Relaxed structures: amorphous Ta78Nb17Al5 oxide

A learned potential made each cell by melting and quenching, and DFT then relaxed it at 0 K.

A cell of the glass, with its volume free (AlNb5O69Ta22), relaxed in r2SCAN+rVV10:
97
Lattice="11.2237 0 0 0 11.2237 0 0 0 11.2237" pbc="T T T"
O 7.044 2.153 0.015
Ta 7.637 3.928 0.049
O 9.023 11.157 0.027
Nb 5.437 1.093 0.332
Ta 3.521 7.128 0.269
O 9.238 8.414 0.347
Ta 7.845 9.742 0.409
O 4.215 5.327 0.643
O 3.865 11.13 0.729
O 8.79 5.353 0.783
O 2.014 3.097 0.853
Ta 9.975 6.77 1.007
O 2.303 8.361 0.984
O 6.561 11.089 1.11
Nb 3.683 3.692 1.398
Ta 2.449 10.292 1.482
Ta 0.525 2.073 1.594
O 4.726 2.201 1.841
O 6.923 3.959 1.94
O 4.578 7.443 1.998
O 7.06 8.827 2.025
O 1.295 0.491 2.216
O 0.115 6.322 2.254
O 9.997 2.195 2.37
O 9.249 7.478 2.778
O 3.084 4.424 3.031
O 0.694 3.428 3.106
Nb 5.916 7.922 3.102
O 3.284 9.835 3.072
O 6.915 6.359 3.417
Ta 7.545 4.559 3.595
O 9.467 4.822 3.669
Ta 10.357 6.67 4.025
Nb 10.24 2.829 4.202
O 8.271 2.729 4.345
Ta 1.834 4.318 4.569
O 5.3 9.058 4.558
O 10.992 1.187 4.73
O 0.982 6.143 4.815
Al 3.433 9.623 4.788
O 10.87 8.292 4.924
O 1.538 9.934 4.941
O 2.601 2.552 5.02
O 6.498 4.256 5.106
O 0.157 3.747 5.454
O 2.988 8.004 5.534
O 9.187 6.45 5.619
O 5.296 6.781 5.57
O 5.31 2.058 5.767
O 3.133 5.022 5.808
O 7.755 9.205 5.766
O 3.835 10.999 5.825
Ta 0.563 11.174 5.973
O 7.676 0.848 6.141
Ta 7.1 2.641 6.118
Ta 1.121 8.025 6.108
Ta 3.551 1.565 6.289
Nb 6.158 8.405 6.354
O 10.045 10.82 6.565
O 8.798 3.551 6.791
Ta 3.901 6.43 6.795
O 1.694 0.949 7.027
Ta 8.298 10.561 7.203
O 7.086 7.095 7.319
O 1.009 9.551 7.286
Ta 9.007 7.134 7.384
O 11.044 7.2 7.461
O 2.159 6.905 7.561
O 6.283 10.022 7.631
O 4.673 8.184 7.7
O 3.85 2.483 7.958
O 6.493 2.994 7.959
O 8.944 8.907 8.096
O 4.484 5.273 8.222
O 10.532 2.13 8.341
Ta 9.85 3.873 8.301
O 0.355 4.706 8.426
O 9.075 5.718 8.592
O 8.294 0.466 8.745
O 3.272 10.191 8.902
Ta 5.032 3.613 8.952
Ta 0.876 6.426 9.119
Ta 5.102 9.665 9.158
O 10.93 10.982 9.162
Ta 1.386 10.063 9.261
O 0.992 8.339 9.616
O 5.364 0.222 9.827
Ta 9.79 1.052 9.812
O 9.015 3.295 9.985
O 6.416 4.657 10.163
O 2.432 6.191 10.197
O 6.817 9.279 10.189
O 4.516 8.213 10.404
O 4.474 2.852 10.616
O 10.955 6.351 10.636
O 1.427 10.589 11.046
O 11.005 1.842 11.137

A cell of the glass, with its volume free (Al2Nb5O73Ta23), relaxed in r2SCAN+rVV10:
103
Lattice="11.5147 0 0 0 11.5147 0 0 0 11.5147" pbc="T T T"
Ta 11.246 0.959 0.342
O 9.965 7.125 0.279
O 5.315 10.706 0.423
Ta 9.022 8.719 0.743
O 4.543 3.272 1.045
O 1.894 3.54 0.992
O 7.356 7.74 1.039
Ta 6.396 6.114 1.228
O 4.629 7.185 1.308
O 10.544 4.908 1.435
O 8.006 10.27 1.488
O 7.931 5.067 1.629
O 1.834 6.637 1.555
O 10.415 2.085 1.686
O 0.679 11.421 1.679
Ta 0.94 5.042 1.769
O 3.27 0.998 1.889
Ta 9.069 3.496 1.978
Nb 6.207 10.496 2.005
Ta 3.38 2.87 2.465
O 7.537 2.567 2.552
O 9.593 8.435 2.644
Ta 3.526 6.624 2.654
O 2.865 4.787 2.914
O 5.462 5.433 2.859
O 6.065 0.502 2.996
Ta 1.91 0.321 3.056
O 5.409 9.23 3.165
O 2.706 8.221 3.322
O 1.738 2.125 3.518
O 0.394 4.963 3.589
O 9.57 3.833 3.747
O 4.622 2.7 3.79
O 3.241 10.746 3.998
Ta 6.512 2.074 4.169
O 7.515 6.881 4.356
Ta 8.828 8.272 4.355
O 4.5 6.994 4.465
Ta 3.941 9.084 4.507
O 0.765 11.235 4.587
Ta 6.081 5.724 4.699
O 8.011 9.876 4.715
O 6.697 3.964 4.793
O 8.009 1.276 4.911
Ta 11.045 3.973 4.978
O 10.906 2.141 5.533
O 5.509 1.175 5.745
O 9.925 7.794 5.722
Al 8.297 11.309 5.731
O 1.309 4.036 5.842
O 5.243 9.771 5.867
Ta 0.042 0.437 6.111
O 10.28 5.074 6.237
O 2.85 8.695 6.159
O 9.937 11.099 6.164
O 5.616 5.799 6.545
O 1.53 1.509 6.936
Ta 5.268 11.262 6.926
O 0.663 6.92 7.028
O 3.78 3.897 7.246
O 7.31 11.338 7.195
Ta 2.04 3.294 7.351
Ta 10.251 6.606 7.475
O 3.456 11.446 7.473
Ta 2.101 7.848 7.648
O 8.341 6.456 7.654
O 0.524 10.934 7.793
O 7.387 8.846 7.899
Nb 4.796 5.335 8.163
O 3.191 6.503 8.294
O 10.338 8.261 8.549
O 1.102 4.288 8.638
O 8.621 2.343 8.68
O 5.566 10.618 8.83
O 9.516 10.795 8.845
Nb 2.13 0.27 8.864
O 5.826 4.079 8.976
O 1.381 8.913 9.02
Ta 7.662 10.415 8.958
O 10.458 5.623 9.095
O 5.704 6.853 9.058
Ta 7.479 7.326 9.097
O 2.285 2.13 9.231
Ta 11.092 9.839 9.378
O 3.264 11.097 10.082
O 7.151 0.323 10.207
O 4.812 1.669 10.178
O 3.453 4.328 10.21
Nb 8.347 1.955 10.334
O 8.234 6.054 10.326
O 7.939 8.921 10.334
O 0.598 11.376 10.254
Al 5.045 11.445 10.35
Ta 1.659 3.774 10.423
Nb 5.211 3.355 10.777
O 0.366 2.384 10.871
Ta 9.96 5.413 10.949
O 9.581 0.674 11.147
O 0.569 5.207 11.095
O 9.331 3.59 11.248
O 10.411 9.594 11.176
O 6.943 2.831 11.264
O 5.792 5.293 11.28

A cell of the glass, with its volume free (AlNb5O69Ta22), relaxed in r2SCAN+rVV10:
97
Lattice="10.8639 0 0 0 10.8639 0 0 0 10.8639" pbc="T T T"
O 10.449 6.06 0.042
O 4.564 2.564 0.08
O 6.975 4.616 0.392
O 9.111 1.419 0.544
O 7.998 9.693 0.611
Ta 10.476 2.804 0.9
O 0.246 8.714 0.89
O 3.551 10.216 0.907
Ta 6.809 8.248 1.002
O 6.063 0.672 1.083
O 2.578 1.685 1.106
O 1.217 4.017 1.151
O 1.923 6.836 1.222
O 4.425 5.068 1.294
O 9.386 4.19 1.419
Ta 7.942 0.466 1.598
Ta 2.409 8.796 1.593
Ta 4.36 1.196 1.762
O 6.241 6.749 2.049
O 8.658 7.677 2.301
Ta 1.294 5.398 2.416
O 0.168 1.938 2.527
O 3.867 8.067 2.564
Ta 10.208 8.852 2.643
O 6.372 9.313 2.706
O 7.652 1.918 2.844
O 5.053 2.589 2.833
O 9.304 10.459 2.772
Ta 4.651 6.099 2.92
O 10.689 6.441 2.903
O 1.276 9.315 3.007
O 4.223 0.058 3.316
O 7.954 4.699 3.423
O 2.821 5.691 3.451
Ta 6.647 3.277 3.711
Ta 8.797 6.312 3.779
O 0.756 4.174 4.036
Ta 4.997 9.313 4.034
O 5.463 4.896 4.121
Ta 0.672 2.162 4.35
O 5.092 7.363 4.518
O 10.027 8.267 4.455
O 2.613 2.405 4.687
O 7.542 7.034 4.904
O 9.753 1.598 4.959
O 3.226 9.119 5.097
O 1.031 0.38 5.193
O 9.788 5.546 5.279
O 6.831 2.637 5.374
O 5.875 9.801 5.61
Nb 0.557 5.002 6
Al 10.686 7.883 6.022
Ta 6.045 6.573 6.104
O 1.175 6.769 6.06
Ta 10.091 0.186 6.168
O 0.581 2.951 6.237
O 8.485 10.146 6.163
Nb 2.359 9.927 6.441
Nb 3.011 2.59 6.537
O 0.408 9.424 6.64
O 3.227 0.651 6.712
O 6.63 4.936 6.684
O 2.567 4.585 6.778
O 4.709 2.942 6.933
O 4.285 6.624 6.938
O 9.352 7.46 6.998
Ta 6.829 10.136 7.328
Nb 6.943 3.064 7.374
O 6.751 7.737 7.418
O 8.797 3.057 7.543
O 6.828 1.101 7.55
O 10.328 1 7.814
O 0.08 4.716 7.831
O 2.916 9.157 8.068
O 1.87 2.42 8.219
Ta 3.327 5.654 8.235
Ta 10.66 2.875 8.333
O 5.3 9.918 8.478
Ta 8.45 7.613 8.566
O 7.962 9.482 8.713
O 8.421 5.645 8.794
O 6.276 3.497 9.037
O 1.891 6.532 8.989
O 10.265 8.149 9.233
O 4.867 5.893 9.418
O 3.372 0.627 9.518
O 3.309 4.049 9.49
Nb 3.929 9.668 9.714
O 9.643 3.598 9.906
Ta 2.699 2.267 10.115
O 0.675 2.206 10.171
Ta 0.7 7.421 10.282
O 2.37 8.612 10.432
Ta 5.215 4.361 10.527
Ta 8.682 5.208 10.615
O 7.909 7.151 10.627
O 5.331 8.624 10.769

A cell of the glass, with its volume free (Al2Nb5O73Ta23), relaxed in r2SCAN+rVV10:
103
Lattice="11.2973 0 0 0 11.2973 0 0 0 11.2973" pbc="T T T"
Ta 1.726 9.777 0.157
O 8.061 5.764 0.414
Ta 2.163 5.974 0.423
Ta 9.95 6.056 0.446
Al 9.704 9.642 0.416
O 9.906 7.881 0.496
Ta 4.859 8.288 0.618
O 9.436 3.565 0.784
O 0.43 5.407 0.779
O 3.348 9.507 0.992
O 5.148 2.104 1.239
O 2.894 4.482 1.326
O 0.186 10.012 1.255
O 6.182 9.533 1.484
O 9.15 10.218 2.048
O 10.467 1.271 2.219
O 2.259 6.901 2.152
O 4.89 7.39 2.288
Ta 10.155 3.073 2.468
O 9.832 5.629 2.524
O 0.632 3.5 2.592
Nb 7.377 9.966 2.767
O 6.933 0.457 2.909
O 6.998 3.019 2.896
Nb 5.418 1.721 3.056
Nb 2.475 3.871 3.113
Nb 10.946 10.851 3.12
O 3.381 2.349 3.154
O 8.061 8.033 3.188
O 4.472 0.02 3.518
O 1.465 11.221 3.52
Ta 3.502 7.071 3.577
O 11.182 9.013 3.85
O 3.667 5.173 3.863
Ta 8.938 6.572 3.872
O 3.056 8.913 3.864
O 9.369 3.046 4.203
O 7.75 5.284 4.388
Ta 3.066 10.679 4.53
O 9.94 0.116 4.575
O 6.644 9.748 4.578
O 5.431 2.64 4.703
Ta 7.279 3.372 4.722
O 1.475 4.211 4.901
O 1.831 6.904 4.986
O 4.91 7.293 5.082
O 10.123 7.014 5.299
Ta 0.526 8.368 5.496
O 7.714 1.685 5.551
O 2.988 0.921 5.701
Ta 5.876 8.655 5.83
O 1.556 9.886 5.902
Ta 9.543 1.529 6.03
O 0.251 1.641 6.016
O 7.582 7.68 6.177
O 4.273 9.791 6.188
O 6.517 4.257 6.347
Ta 1.692 5.333 6.329
O 10.373 9.032 6.671
O 3.399 4.88 6.922
Nb 1.625 0.889 6.975
O 9.457 3.179 6.962
O 0.875 7.034 7.187
Ta 9.075 7.595 7.289
O 9.393 5.797 7.45
O 9.443 0.388 7.49
O 0.56 4.447 7.563
Ta 5.16 4.427 7.558
O 5.928 9.029 7.799
O 3.162 7.9 7.953
O 0.654 10.973 8.097
O 3.3 11.287 8.174
O 2.014 2.172 8.266
O 8.48 9.357 8.258
Ta 4.012 9.536 8.286
Ta 10.159 4.269 8.417
Ta 10.296 10.227 8.517
O 5.668 5.832 8.619
O 5.28 2.988 8.669
O 7.927 7.168 9.003
Ta 1.465 7.63 9.034
O 10.948 8.363 8.966
O 8.125 4.283 9.432
O 10.185 2.756 9.549
Ta 7.047 8.838 9.579
O 2.321 9.403 9.575
O 1.864 5.929 9.704
Ta 2.973 1.338 9.765
O 10.295 5.577 9.94
O 5.07 9.376 9.996
O 4.771 0.792 10.111
Ta 6.965 5.616 10.178
O 10.332 10.589 10.329
O 3.431 2.907 10.557
Al 8.771 2.957 10.555
O 7.336 2.003 10.698
Ta 5.518 2.477 10.725
O 6.359 7.475 10.876
O 8.03 9.659 10.864
O 1.907 0.348 10.959
O 5.778 4.42 10.955
O 1.265 7.903 11.103
O 3.801 6.963 11.165

A cell of the glass, with its volume free (AlNb5O69Ta22), relaxed in r2SCAN+rVV10:
97
Lattice="11.1425 0 0 0 11.1425 0 0 0 11.1425" pbc="T T T"
O 0.654 6.858 0.028
O 9.747 8.524 0.013
O 6.273 5.317 0.159
O 9.356 5.743 0.155
Nb 1.665 8.699 0.29
O 7.09 2.739 0.441
O 0.961 1.564 0.489
Ta 8.99 3.939 0.566
O 4.291 3.302 0.773
O 6.115 10.951 0.841
Ta 7.793 0.764 0.908
O 10.992 4.106 0.994
O 5.55 7.54 1.08
O 3.256 9.309 1.142
O 9.46 2.105 1.158
Al 0.869 5.579 1.247
O 8.862 10.481 1.217
Ta 5.162 9.336 1.286
O 2.585 5.187 1.426
O 7.966 7.662 1.765
O 0.414 8.854 1.759
O 7.936 4.681 1.998
Ta 6.781 6.227 2.001
Ta 9.604 8.766 1.97
Ta 0.217 2.408 2.151
Ta 3.524 4.001 2.506
O 7.309 1.317 2.739
O 1.996 2.902 2.736
O 5.06 5.368 2.813
O 11.081 0.795 2.93
O 0.667 6.081 2.908
O 5.491 9.477 3.027
O 4.832 2.622 3.361
O 9.75 7.477 3.433
O 9.386 9.946 3.497
O 10.467 3.396 3.575
O 6.986 6.221 3.98
Nb 6.279 1.83 4.165
O 3.412 4.68 4.512
Ta 0.09 6.739 4.536
Ta 10.299 11.127 4.564
O 7.435 8.777 4.744
Ta 5.133 5.757 4.844
O 5.007 7.57 4.921
O 1.38 8.062 4.937
O 3.745 9.745 4.875
O 0.989 10.786 4.913
O 6.074 0.168 4.961
O 9.398 1.559 4.972
O 7.439 3.094 5.001
O 9.441 5.437 4.976
Ta 5.643 9.442 5.135
Ta 9.456 3.496 5.2
Nb 8.366 7.236 5.257
O 0.901 5.362 5.631
Ta 2.147 9.61 5.841
O 10.034 7.743 5.909
O 6.045 4.785 6.195
O 5.185 2.246 6.331
O 9.752 10.454 6.26
Ta 2.468 4.78 6.422
O 3.917 6.008 6.522
O 3.071 0.158 6.636
O 10.741 3.313 6.585
O 7.433 7.105 6.84
O 2.724 3.036 6.999
O 5.975 9.413 7.026
Nb 6.622 3.216 7.173
O 8.438 3.901 7.165
O 3.005 8.444 7.242
O 0.966 9.989 7.399
O 7.402 1.425 7.497
Ta 3.761 1.463 7.59
Ta 10.33 9.837 7.932
O 2.203 5.56 8.183
O 8.263 9.64 8.219
Nb 10.06 3.771 8.394
Ta 3.363 7.085 8.386
Ta 6.788 8.065 8.478
O 5.139 0.643 8.628
O 10.684 8.1 8.621
Ta 6.935 11.065 8.627
O 5.234 6.966 8.726
O 10.536 5.444 8.811
O 5.679 3.495 8.864
O 2.567 1.318 9.141
O 10.443 0.126 9.155
O 0.151 2.624 9.226
O 8.113 7.157 9.436
O 6.171 9.457 9.659
O 8.752 3.597 9.836
Ta 0.9 0.971 9.904
Ta 9.965 7.055 10.045
O 2.764 7.8 10.009
O 7.758 0.674 10.099
O 1.26 10.173 10.473
Ta 5.715 3.68 10.797

A cell of the glass, with its volume free (Al2Nb5O73Ta23), relaxed in r2SCAN+rVV10:
103
Lattice="11.3054 0 0 0 11.3054 0 0 0 11.3054" pbc="T T T"
O 6.557 5.971 0.007
O 7.544 8.748 0.008
Ta 10.888 6.422 0.074
O 10.147 8.268 0.089
O 7.754 1.604 0.198
O 5.399 10.158 0.25
O 3.258 0.699 0.277
Ta 10.541 10.029 0.407
O 10.129 4.486 0.57
O 1.308 5.092 0.647
Ta 8.736 3.033 0.819
O 1.227 2.362 0.942
Al 3.074 4.844 0.895
O 3.412 8.408 0.977
O 0.724 10.11 1.445
O 9.262 10.899 1.416
O 7.257 3.978 1.474
O 4.261 5.928 1.669
Ta 6.62 9.352 1.667
Ta 2.823 1.642 1.841
O 3.382 3.412 1.851
Ta 6.238 5.594 1.877
O 10.804 6.592 1.926
O 5.814 7.616 2.124
O 6.874 11.182 2.24
O 9.35 2.146 2.399
O 7.832 6.224 2.643
O 2.199 6.866 2.724
Ta 3.92 7.863 2.801
O 8.118 8.822 2.769
O 4.421 1.119 2.868
Ta 8.601 0.486 3.045
O 1.687 0.717 3.069
O 5.191 9.675 3.103
O 2.691 9.333 3.417
O 5.721 4.564 3.47
Nb 1.109 10.184 3.464
O 7.136 1.809 3.608
Ta 0.568 6.715 3.578
O 0.001 8.585 3.587
O 0.524 4.699 3.849
Ta 5.635 0.255 3.967
Ta 8.562 7.36 4.036
O 10.197 11.288 3.957
O 10.039 6.274 4.531
Ta 6.739 3.49 4.563
O 8.618 3.906 4.6
O 4.042 7.203 4.587
O 7.489 10.928 4.653
Nb 10.469 4.165 4.989
O 10.916 2.334 5.195
O 7.294 6.577 5.187
O 1.422 6.997 5.324
O 1.009 10.612 5.344
O 5.523 2.126 5.384
O 8.866 8.682 5.365
O 4.538 10.88 5.371
Ta 10.96 0.528 5.791
O 6.33 4.365 6.224
Ta 3.026 7.15 6.282
Ta 7.949 9.925 6.46
O 9.382 11.219 6.534
O 6.395 8.473 6.617
O 10.783 4.65 6.743
Al 5.39 2.994 6.972
O 4.717 6.32 6.973
Ta 6.594 6.565 6.994
O 3.318 8.839 6.98
O 6.483 10.976 7.122
Nb 4.696 10.282 7.174
O 0.373 0.871 7.518
O 3.937 3.6 7.699
O 2.415 5.982 7.708
O 8.306 5.66 7.766
O 10.839 7.368 7.851
O 6.573 2.306 8.009
O 3.923 0.222 8.234
Nb 10.268 5.812 8.232
O 8.494 9.23 8.173
O 9.176 1.718 8.645
O 5.87 5.079 8.747
Ta 3.867 5.169 8.735
O 6.873 7.345 8.877
O 5.332 9.632 9.077
Ta 10.876 1.277 9.188
O 0.93 2.602 9.449
Nb 7.158 9.247 9.55
Ta 7.35 1.683 9.554
O 3.958 7.057 9.637
O 0.081 5.139 9.706
O 7.622 11.079 9.675
Ta 7.444 5.529 9.755
O 2.786 9.902 9.959
O 5.503 1.316 10.141
O 7.911 3.693 10.118
O 9.254 6.267 10.113
O 10.933 10.911 10.088
Ta 4.378 11.141 10.293
O 3.417 4.551 10.453
Ta 2.818 8.164 10.563
O 1.109 7.424 10.698
O 10.257 2.222 10.937
Ta 0.442 3.537 11.052
